Relaxed structures from a DFT study of an adlayer of atomic Ru on Ru(0001)

They can include metastable forms and reference structures, such as a clean host or a free molecule. Learned potentials proposed many of the starting structures, and made any amorphous part.

A slab (Ru74), relaxed in rev-vdW-DF2 with the first 32 atoms held:
74
Lattice="10.8425 0 0 -5.4212 9.3898 0 0 0 22.5" pbc="T T F"
Ru 0 1.565 6
Ru 2.711 1.565 6
Ru 5.421 1.565 6
Ru 8.132 1.565 6
Ru -1.355 3.912 6
Ru 1.355 3.912 6
Ru 4.066 3.912 6
Ru 6.777 3.912 6
Ru -2.711 6.26 6
Ru 0 6.26 6
Ru 2.711 6.26 6
Ru 5.421 6.26 6
Ru -4.066 8.607 6
Ru -1.355 8.607 6
Ru 1.355 8.607 6
Ru 4.066 8.607 6
Ru 1.355 0.783 8.138
Ru 4.066 0.783 8.138
Ru 6.777 0.783 8.138
Ru 9.487 0.783 8.138
Ru 0 3.13 8.138
Ru 2.711 3.13 8.138
Ru 5.421 3.13 8.138
Ru 8.132 3.13 8.138
Ru -1.355 5.477 8.138
Ru 1.355 5.477 8.138
Ru 4.066 5.477 8.138
Ru 6.777 5.477 8.138
Ru -2.711 7.825 8.138
Ru 0 7.825 8.138
Ru 2.711 7.825 8.138
Ru 5.421 7.825 8.138
Ru 2.708 1.555 10.249
Ru 0.001 1.558 10.257
Ru 5.44 1.553 10.258
Ru 8.14 1.559 10.256
Ru -1.351 3.919 10.256
Ru 1.362 3.924 10.255
Ru 4.069 3.929 10.254
Ru 6.778 3.931 10.268
Ru -2.709 6.257 10.273
Ru 0.012 6.269 10.276
Ru 2.715 6.254 10.286
Ru 5.422 6.261 10.275
Ru -4.077 8.592 10.26
Ru -1.351 8.592 10.265
Ru 1.359 8.601 10.277
Ru 4.064 8.602 10.276
Ru 5.415 7.836 12.347
Ru 1.354 0.736 12.399
Ru 4.07 0.78 12.36
Ru 6.805 0.759 12.413
Ru 9.486 0.759 12.414
Ru 0.01 3.147 12.384
Ru 2.716 3.123 12.392
Ru 5.425 3.128 12.386
Ru 8.13 3.153 12.392
Ru -1.274 5.484 12.406
Ru 1.35 5.504 12.393
Ru 4.078 5.469 12.393
Ru -2.771 7.836 12.399
Ru 0.059 7.812 12.428
Ru 2.698 7.821 12.353
Ru 6.711 5.507 12.455
Ru 2.737 1.518 14.409
Ru 0.029 1.643 14.41
Ru 5.445 1.566 14.423
Ru 8.14 1.68 14.427
Ru 4.082 3.736 14.445
Ru 1.374 3.782 14.434
Ru -1.357 3.902 14.409
Ru 6.786 3.874 14.437
Ru -2.588 6.174 14.365
Ru -1.463 8.571 14.37

A slab (Ru74), relaxed in rev-vdW-DF2 with the first 32 atoms held:
74
Lattice="10.8425 0 0 -5.4212 9.3898 0 0 0 22.5" pbc="T T F"
Ru 0 1.565 6
Ru 2.711 1.565 6
Ru 5.421 1.565 6
Ru 8.132 1.565 6
Ru -1.355 3.912 6
Ru 1.355 3.912 6
Ru 4.066 3.912 6
Ru 6.777 3.912 6
Ru -2.711 6.26 6
Ru 0 6.26 6
Ru 2.711 6.26 6
Ru 5.421 6.26 6
Ru -4.066 8.607 6
Ru -1.355 8.607 6
Ru 1.355 8.607 6
Ru 4.066 8.607 6
Ru 1.355 0.783 8.138
Ru 4.066 0.783 8.138
Ru 6.777 0.783 8.138
Ru 9.487 0.783 8.138
Ru 0 3.13 8.138
Ru 2.711 3.13 8.138
Ru 5.421 3.13 8.138
Ru 8.132 3.13 8.138
Ru -1.355 5.477 8.138
Ru 1.355 5.477 8.138
Ru 4.066 5.477 8.138
Ru 6.777 5.477 8.138
Ru -2.711 7.825 8.138
Ru 0 7.825 8.138
Ru 2.711 7.825 8.138
Ru 5.421 7.825 8.138
Ru 2.699 1.554 10.244
Ru 0.003 1.558 10.281
Ru 5.439 1.563 10.26
Ru 8.141 1.568 10.276
Ru -1.356 3.899 10.271
Ru 1.346 3.897 10.252
Ru 4.081 3.918 10.259
Ru 6.787 3.917 10.275
Ru -2.718 6.258 10.268
Ru 0.004 6.259 10.251
Ru 2.73 6.263 10.258
Ru 5.431 6.266 10.274
Ru -4.063 8.605 10.282
Ru -1.371 8.602 10.252
Ru 1.375 8.614 10.258
Ru 4.068 8.608 10.28
Ru 1.343 0.774 12.381
Ru 4.055 0.766 12.385
Ru 6.807 0.806 12.416
Ru 9.49 0.777 12.361
Ru 0.002 3.08 12.409
Ru 2.692 3.125 12.384
Ru 5.451 3.144 12.41
Ru 8.097 3.111 12.421
Ru -1.337 5.489 12.36
Ru 1.356 5.471 12.368
Ru 4.107 5.487 12.416
Ru 6.742 5.466 12.42
Ru -2.752 7.839 12.417
Ru -0.001 7.826 12.369
Ru 2.731 7.834 12.419
Ru 5.419 7.836 12.359
Ru 5.345 1.516 14.426
Ru 2.805 1.612 14.416
Ru 3.994 3.854 14.423
Ru -1.291 4.023 14.4
Ru 1.369 3.952 14.407
Ru -2.572 6.234 14.409
Ru 2.641 6.197 14.422
Ru 0.037 6.278 14.405
Ru -1.3 8.588 14.407
Ru 1.279 8.559 14.424

A slab (Ru74), relaxed in rev-vdW-DF2 with the first 32 atoms held:
74
Lattice="10.8425 0 0 -5.4212 9.3898 0 0 0 22.5" pbc="T T F"
Ru 0 1.565 6
Ru 2.711 1.565 6
Ru 5.421 1.565 6
Ru 8.132 1.565 6
Ru -1.355 3.912 6
Ru 1.355 3.912 6
Ru 4.066 3.912 6
Ru 6.777 3.912 6
Ru -2.711 6.26 6
Ru 0 6.26 6
Ru 2.711 6.26 6
Ru 5.421 6.26 6
Ru -4.066 8.607 6
Ru -1.355 8.607 6
Ru 1.355 8.607 6
Ru 4.066 8.607 6
Ru 1.355 0.783 8.138
Ru 4.066 0.783 8.138
Ru 6.777 0.783 8.138
Ru 9.487 0.783 8.138
Ru 0 3.13 8.138
Ru 2.711 3.13 8.138
Ru 5.421 3.13 8.138
Ru 8.132 3.13 8.138
Ru -1.355 5.477 8.138
Ru 1.355 5.477 8.138
Ru 4.066 5.477 8.138
Ru 6.777 5.477 8.138
Ru -2.711 7.825 8.138
Ru 0 7.825 8.138
Ru 2.711 7.825 8.138
Ru 5.421 7.825 8.138
Ru 2.729 1.554 10.248
Ru 1.356 3.925 10.248
Ru -0.01 1.552 10.25
Ru 5.43 1.556 10.262
Ru 8.132 1.558 10.268
Ru -1.358 3.919 10.27
Ru 4.067 3.926 10.262
Ru 6.793 3.906 10.262
Ru -2.701 6.26 10.266
Ru 0.008 6.261 10.271
Ru 2.713 6.263 10.273
Ru 5.422 6.266 10.259
Ru -4.068 8.594 10.269
Ru -1.343 8.602 10.273
Ru 1.354 8.61 10.281
Ru 4.062 8.6 10.273
Ru 2.708 7.836 12.342
Ru 4.059 0.742 12.406
Ru 1.363 0.777 12.365
Ru 6.801 0.781 12.393
Ru 9.465 0.766 12.39
Ru -0.016 3.126 12.375
Ru 2.708 3.148 12.389
Ru 5.421 3.147 12.378
Ru 8.123 3.068 12.433
Ru -1.313 5.529 12.431
Ru 1.36 5.473 12.377
Ru 4.034 5.506 12.419
Ru 6.781 5.465 12.392
Ru -2.656 7.846 12.432
Ru -0.006 7.82 12.352
Ru 5.361 7.832 12.449
Ru 0.09 1.562 14.413
Ru 2.721 1.609 14.412
Ru 5.346 1.655 14.413
Ru 1.313 3.776 14.434
Ru 4.098 3.872 14.423
Ru 6.753 3.933 14.418
Ru -1.377 3.955 14.381
Ru -2.77 6.208 14.422
Ru 5.521 6.209 14.431
Ru -4.078 8.565 14.387

A slab (Ru76), relaxed in rev-vdW-DF2 with the first 32 atoms held:
76
Lattice="10.8425 0 0 -5.4212 9.3898 0 0 0 22.5" pbc="T T F"
Ru 0 1.565 6
Ru 2.711 1.565 6
Ru 5.421 1.565 6
Ru 8.132 1.565 6
Ru -1.355 3.912 6
Ru 1.355 3.912 6
Ru 4.066 3.912 6
Ru 6.777 3.912 6
Ru -2.711 6.26 6
Ru 0 6.26 6
Ru 2.711 6.26 6
Ru 5.421 6.26 6
Ru -4.066 8.607 6
Ru -1.355 8.607 6
Ru 1.355 8.607 6
Ru 4.066 8.607 6
Ru 1.355 0.783 8.138
Ru 4.066 0.783 8.138
Ru 6.777 0.783 8.138
Ru 9.487 0.783 8.138
Ru 0 3.13 8.138
Ru 2.711 3.13 8.138
Ru 5.421 3.13 8.138
Ru 8.132 3.13 8.138
Ru -1.355 5.477 8.138
Ru 1.355 5.477 8.138
Ru 4.066 5.477 8.138
Ru 6.777 5.477 8.138
Ru -2.711 7.825 8.138
Ru 0 7.825 8.138
Ru 2.711 7.825 8.138
Ru 5.421 7.825 8.138
Ru -0.007 1.555 10.261
Ru 2.716 1.562 10.26
Ru 5.438 1.56 10.263
Ru 8.135 1.558 10.265
Ru -1.351 3.909 10.266
Ru 1.36 3.924 10.261
Ru 4.07 3.927 10.257
Ru 6.776 3.919 10.265
Ru -2.717 6.257 10.265
Ru 0.007 6.261 10.265
Ru 2.716 6.262 10.28
Ru 5.42 6.26 10.274
Ru -4.077 8.596 10.257
Ru -1.343 8.595 10.263
Ru 1.367 8.601 10.275
Ru 4.067 8.601 10.28
Ru 6.775 0.743 12.424
Ru 1.349 0.783 12.395
Ru 4.072 0.778 12.395
Ru 9.479 0.751 12.426
Ru 0.003 3.128 12.393
Ru 2.707 3.134 12.395
Ru 5.42 3.145 12.404
Ru 8.133 3.147 12.393
Ru -1.37 5.467 12.393
Ru 1.378 5.499 12.426
Ru 4.061 5.498 12.39
Ru 6.732 5.503 12.424
Ru -2.724 7.818 12.403
Ru 0.033 7.845 12.424
Ru 2.716 7.821 12.362
Ru 5.401 7.818 12.39
Ru 0.027 1.604 14.438
Ru 5.412 1.614 14.442
Ru 8.136 1.661 14.427
Ru -1.349 3.909 14.437
Ru 1.335 3.869 14.438
Ru 6.818 3.878 14.431
Ru -2.66 6.241 14.431
Ru -0.082 6.208 14.427
Ru -1.403 8.59 14.442
Ru 2.731 1.552 14.455
Ru 4.063 3.796 14.453
Ru -3.967 8.667 14.453

A slab (Ru76), relaxed in rev-vdW-DF2 with the first 32 atoms held:
76
Lattice="10.8425 0 0 -5.4212 9.3898 0 0 0 22.5" pbc="T T F"
Ru 0 1.565 6
Ru 2.711 1.565 6
Ru 5.421 1.565 6
Ru 8.132 1.565 6
Ru -1.355 3.912 6
Ru 1.355 3.912 6
Ru 4.066 3.912 6
Ru 6.777 3.912 6
Ru -2.711 6.26 6
Ru 0 6.26 6
Ru 2.711 6.26 6
Ru 5.421 6.26 6
Ru -4.066 8.607 6
Ru -1.355 8.607 6
Ru 1.355 8.607 6
Ru 4.066 8.607 6
Ru 1.355 0.783 8.138
Ru 4.066 0.783 8.138
Ru 6.777 0.783 8.138
Ru 9.487 0.783 8.138
Ru 0 3.13 8.138
Ru 2.711 3.13 8.138
Ru 5.421 3.13 8.138
Ru 8.132 3.13 8.138
Ru -1.355 5.477 8.138
Ru 1.355 5.477 8.138
Ru 4.066 5.477 8.138
Ru 6.777 5.477 8.138
Ru -2.711 7.825 8.138
Ru 0 7.825 8.138
Ru 2.711 7.825 8.138
Ru 5.421 7.825 8.138
Ru 0.003 1.561 10.265
Ru 2.722 1.571 10.257
Ru 5.429 1.574 10.267
Ru 8.121 1.557 10.264
Ru -1.354 3.914 10.255
Ru 1.369 3.917 10.261
Ru 4.07 3.921 10.273
Ru 6.775 3.91 10.269
Ru -2.721 6.253 10.259
Ru 0.012 6.259 10.264
Ru 2.714 6.265 10.279
Ru 5.417 6.254 10.278
Ru -4.072 8.598 10.254
Ru -1.337 8.599 10.263
Ru 1.368 8.604 10.273
Ru 4.07 8.597 10.273
Ru 6.78 0.729 12.446
Ru 1.363 0.796 12.402
Ru 4.068 0.781 12.391
Ru 9.481 0.801 12.384
Ru -0.007 3.126 12.379
Ru 2.737 3.144 12.41
Ru 8.151 3.115 12.394
Ru -1.378 5.469 12.398
Ru 1.375 5.495 12.42
Ru 4.059 5.473 12.361
Ru 6.736 5.503 12.418
Ru -2.71 7.825 12.401
Ru 0.037 7.831 12.418
Ru 2.685 7.816 12.415
Ru 5.452 7.78 12.418
Ru 5.374 3.181 12.452
Ru 2.718 1.538 14.447
Ru -0.009 1.579 14.438
Ru 5.455 1.602 14.402
Ru 8.173 1.597 14.435
Ru 1.302 3.839 14.43
Ru -1.331 3.895 14.435
Ru 6.857 3.856 14.424
Ru -0.101 6.219 14.436
Ru -2.662 6.257 14.44
Ru -4.018 8.664 14.434
Ru 4.185 8.688 14.417
Ru -1.355 8.578 14.459

A slab (Ru78), relaxed in rev-vdW-DF2 with the first 32 atoms held:
78
Lattice="10.8425 0 0 -5.4212 9.3898 0 0 0 22.5" pbc="T T F"
Ru 0 1.565 6
Ru 2.711 1.565 6
Ru 5.421 1.565 6
Ru 8.132 1.565 6
Ru -1.355 3.912 6
Ru 1.355 3.912 6
Ru 4.066 3.912 6
Ru 6.777 3.912 6
Ru -2.711 6.26 6
Ru 0 6.26 6
Ru 2.711 6.26 6
Ru 5.421 6.26 6
Ru -4.066 8.607 6
Ru -1.355 8.607 6
Ru 1.355 8.607 6
Ru 4.066 8.607 6
Ru 1.355 0.783 8.138
Ru 4.066 0.783 8.138
Ru 6.777 0.783 8.138
Ru 9.487 0.783 8.138
Ru 0 3.13 8.138
Ru 2.711 3.13 8.138
Ru 5.421 3.13 8.138
Ru 8.132 3.13 8.138
Ru -1.355 5.477 8.138
Ru 1.355 5.477 8.138
Ru 4.066 5.477 8.138
Ru 6.777 5.477 8.138
Ru -2.711 7.825 8.138
Ru 0 7.825 8.138
Ru 2.711 7.825 8.138
Ru 5.421 7.825 8.138
Ru 0.001 1.561 10.262
Ru 2.716 1.562 10.262
Ru 5.423 1.564 10.261
Ru 8.136 1.566 10.262
Ru -1.354 3.92 10.267
Ru 1.359 3.913 10.273
Ru 4.073 3.917 10.267
Ru 6.78 3.919 10.268
Ru -2.713 6.253 10.278
Ru -0.006 6.255 10.262
Ru 2.719 6.254 10.265
Ru 5.429 6.255 10.279
Ru -4.061 8.599 10.271
Ru -1.359 8.598 10.265
Ru 1.36 8.6 10.269
Ru 4.081 8.598 10.268
Ru 1.353 0.814 12.406
Ru 4.066 0.778 12.408
Ru 6.777 0.778 12.402
Ru 9.482 0.785 12.408
Ru -0.004 3.128 12.396
Ru 2.711 3.132 12.396
Ru 5.413 3.134 12.413
Ru 8.139 3.136 12.412
Ru -1.386 5.51 12.43
Ru 1.347 5.471 12.414
Ru 4.092 5.502 12.419
Ru 6.768 5.503 12.405
Ru -2.715 7.785 12.423
Ru -0.006 7.825 12.412
Ru 2.714 7.827 12.413
Ru 5.429 7.788 12.425
Ru -1.315 3.895 14.446
Ru 4.044 3.9 14.445
Ru 2.669 6.241 14.45
Ru -4.048 8.697 14.431
Ru 5.434 1.545 14.455
Ru 8.136 1.549 14.465
Ru 0.006 1.576 14.457
Ru 2.711 1.58 14.45
Ru 6.776 3.79 14.462
Ru 1.358 3.891 14.462
Ru 0.06 6.252 14.457
Ru -1.337 8.636 14.463
Ru 1.37 8.611 14.483
Ru 4.069 8.639 14.457

A slab (Ru78), relaxed in rev-vdW-DF2 with the first 32 atoms held:
78
Lattice="10.8425 0 0 -5.4212 9.3898 0 0 0 22.5" pbc="T T F"
Ru 0 1.565 6
Ru 2.711 1.565 6
Ru 5.421 1.565 6
Ru 8.132 1.565 6
Ru -1.355 3.912 6
Ru 1.355 3.912 6
Ru 4.066 3.912 6
Ru 6.777 3.912 6
Ru -2.711 6.26 6
Ru 0 6.26 6
Ru 2.711 6.26 6
Ru 5.421 6.26 6
Ru -4.066 8.607 6
Ru -1.355 8.607 6
Ru 1.355 8.607 6
Ru 4.066 8.607 6
Ru 1.355 0.783 8.138
Ru 4.066 0.783 8.138
Ru 6.777 0.783 8.138
Ru 9.487 0.783 8.138
Ru 0 3.13 8.138
Ru 2.711 3.13 8.138
Ru 5.421 3.13 8.138
Ru 8.132 3.13 8.138
Ru -1.355 5.477 8.138
Ru 1.355 5.477 8.138
Ru 4.066 5.477 8.138
Ru 6.777 5.477 8.138
Ru -2.711 7.825 8.138
Ru 0 7.825 8.138
Ru 2.711 7.825 8.138
Ru 5.421 7.825 8.138
Ru -0.003 1.561 10.266
Ru 2.712 1.554 10.271
Ru 5.429 1.561 10.266
Ru 8.144 1.563 10.271
Ru -1.35 3.915 10.267
Ru 1.357 3.911 10.267
Ru 4.076 3.917 10.271
Ru 6.78 3.918 10.261
Ru -2.707 6.258 10.279
Ru 0.001 6.254 10.267
Ru 2.713 6.264 10.266
Ru 5.428 6.259 10.265
Ru -4.062 8.602 10.265
Ru -1.358 8.602 10.261
Ru 1.363 8.598 10.271
Ru 4.066 8.607 10.279
Ru 9.482 0.746 12.429
Ru 1.342 0.783 12.422
Ru 4.067 0.794 12.418
Ru 6.781 0.78 12.418
Ru 0.006 3.127 12.42
Ru 2.715 3.127 12.387
Ru 5.412 3.123 12.418
Ru 8.127 3.15 12.424
Ru -1.391 5.498 12.41
Ru 1.36 5.473 12.421
Ru 4.059 5.489 12.422
Ru 6.815 5.491 12.412
Ru -2.704 7.785 12.412
Ru -0.02 7.82 12.424
Ru 2.74 7.847 12.429
Ru 5.392 7.842 12.397
Ru -1.316 3.887 14.45
Ru 6.746 3.905 14.442
Ru 5.467 6.258 14.439
Ru -4.042 8.569 14.439
Ru -1.364 8.637 14.442
Ru 0.016 1.603 14.456
Ru 2.73 1.59 14.477
Ru 5.418 1.567 14.472
Ru 8.14 1.618 14.462
Ru 1.393 3.89 14.454
Ru 4.054 3.883 14.477
Ru 0.041 6.239 14.45
Ru 2.687 6.226 14.456
Ru 1.313 8.573 14.462

A slab (Ru80), relaxed in rev-vdW-DF2 with the first 32 atoms held:
80
Lattice="10.8425 0 0 -5.4212 9.3898 0 0 0 22.5" pbc="T T F"
Ru 0 1.565 6
Ru 2.711 1.565 6
Ru 5.421 1.565 6
Ru 8.132 1.565 6
Ru -1.355 3.912 6
Ru 1.355 3.912 6
Ru 4.066 3.912 6
Ru 6.777 3.912 6
Ru -2.711 6.26 6
Ru 0 6.26 6
Ru 2.711 6.26 6
Ru 5.421 6.26 6
Ru -4.066 8.607 6
Ru -1.355 8.607 6
Ru 1.355 8.607 6
Ru 4.066 8.607 6
Ru 1.355 0.783 8.138
Ru 4.066 0.783 8.138
Ru 6.777 0.783 8.138
Ru 9.487 0.783 8.138
Ru 0 3.13 8.138
Ru 2.711 3.13 8.138
Ru 5.421 3.13 8.138
Ru 8.132 3.13 8.138
Ru -1.355 5.477 8.138
Ru 1.355 5.477 8.138
Ru 4.066 5.477 8.138
Ru 6.777 5.477 8.138
Ru -2.711 7.825 8.138
Ru 0 7.825 8.138
Ru 2.711 7.825 8.138
Ru 5.421 7.825 8.138
Ru 0.004 1.563 10.27
Ru 2.715 1.563 10.27
Ru 5.425 1.563 10.27
Ru 8.136 1.563 10.27
Ru -1.351 3.91 10.27
Ru 1.359 3.91 10.27
Ru 4.07 3.91 10.27
Ru 6.781 3.91 10.27
Ru -2.707 6.258 10.27
Ru 0.004 6.258 10.27
Ru 2.715 6.257 10.27
Ru 5.425 6.258 10.27
Ru -4.062 8.605 10.27
Ru -1.351 8.605 10.27
Ru 1.359 8.605 10.27
Ru 4.07 8.605 10.27
Ru 1.355 0.783 12.418
Ru 4.065 0.783 12.418
Ru 6.776 0.783 12.418
Ru 9.486 0.783 12.418
Ru -0.001 3.13 12.418
Ru 2.71 3.13 12.418
Ru 5.42 3.131 12.418
Ru 8.131 3.13 12.418
Ru -1.356 5.478 12.418
Ru 1.355 5.478 12.418
Ru 4.065 5.478 12.418
Ru 6.776 5.478 12.418
Ru -2.711 7.826 12.418
Ru -0.001 7.825 12.418
Ru 2.71 7.825 12.418
Ru 5.421 7.825 12.418
Ru 0.007 1.56 14.481
Ru 2.718 1.561 14.481
Ru 5.428 1.561 14.481
Ru 8.139 1.561 14.481
Ru -1.348 3.908 14.481
Ru 1.363 3.908 14.481
Ru 4.073 3.908 14.481
Ru 6.784 3.908 14.481
Ru -2.703 6.256 14.481
Ru 0.007 6.256 14.481
Ru 2.718 6.256 14.481
Ru 5.429 6.256 14.481
Ru -4.059 8.603 14.481
Ru -1.348 8.603 14.481
Ru 1.362 8.603 14.481
Ru 4.073 8.603 14.481

A slab (Ru80), relaxed in rev-vdW-DF2 with the first 32 atoms held:
80
Lattice="10.8425 0 0 -5.4212 9.3898 0 0 0 22.5" pbc="T T F"
Ru 0 1.565 6
Ru 2.711 1.565 6
Ru 5.421 1.565 6
Ru 8.132 1.565 6
Ru -1.355 3.912 6
Ru 1.355 3.912 6
Ru 4.066 3.912 6
Ru 6.777 3.912 6
Ru -2.711 6.26 6
Ru 0 6.26 6
Ru 2.711 6.26 6
Ru 5.421 6.26 6
Ru -4.066 8.607 6
Ru -1.355 8.607 6
Ru 1.355 8.607 6
Ru 4.066 8.607 6
Ru 1.355 0.783 8.138
Ru 4.066 0.783 8.138
Ru 6.777 0.783 8.138
Ru 9.487 0.783 8.138
Ru 0 3.13 8.138
Ru 2.711 3.13 8.138
Ru 5.421 3.13 8.138
Ru 8.132 3.13 8.138
Ru -1.355 5.477 8.138
Ru 1.355 5.477 8.138
Ru 4.066 5.477 8.138
Ru 6.777 5.477 8.138
Ru -2.711 7.825 8.138
Ru 0 7.825 8.138
Ru 2.711 7.825 8.138
Ru 5.421 7.825 8.138
Ru 0.002 1.564 10.249
Ru 2.713 1.564 10.249
Ru 5.423 1.563 10.249
Ru 8.134 1.564 10.25
Ru -1.353 3.911 10.25
Ru 1.357 3.911 10.25
Ru 4.067 3.911 10.249
Ru 6.779 3.911 10.249
Ru -2.709 6.259 10.249
Ru 0.002 6.258 10.25
Ru 2.713 6.259 10.249
Ru 5.423 6.259 10.249
Ru -4.064 8.606 10.249
Ru -1.353 8.606 10.25
Ru 1.358 8.606 10.249
Ru 4.068 8.606 10.249
Ru 1.351 0.785 12.449
Ru 4.064 0.784 12.45
Ru 6.772 0.784 12.45
Ru 9.484 0.784 12.449
Ru -0.003 3.132 12.449
Ru 2.707 3.132 12.449
Ru 5.418 3.131 12.449
Ru 8.129 3.133 12.449
Ru -1.36 5.48 12.449
Ru 1.352 5.479 12.449
Ru 4.062 5.479 12.45
Ru -2.714 7.826 12.45
Ru -0.003 7.827 12.449
Ru 5.418 7.827 12.449
Ru 6.775 5.479 12.45
Ru 2.707 7.827 12.45
Ru 2.699 0.007 14.533
Ru 5.41 0.008 14.534
Ru 8.12 0.006 14.533
Ru 10.832 0.007 14.534
Ru 1.343 2.354 14.534
Ru 4.055 2.353 14.534
Ru 6.764 2.354 14.534
Ru 9.477 2.354 14.534
Ru -0.01 4.701 14.533
Ru 2.699 4.702 14.534
Ru 5.41 4.701 14.533
Ru 8.12 4.701 14.534
Ru -1.367 7.049 14.534
Ru 1.345 7.049 14.534
Ru 4.054 7.049 14.534
Ru 6.764 7.049 14.534
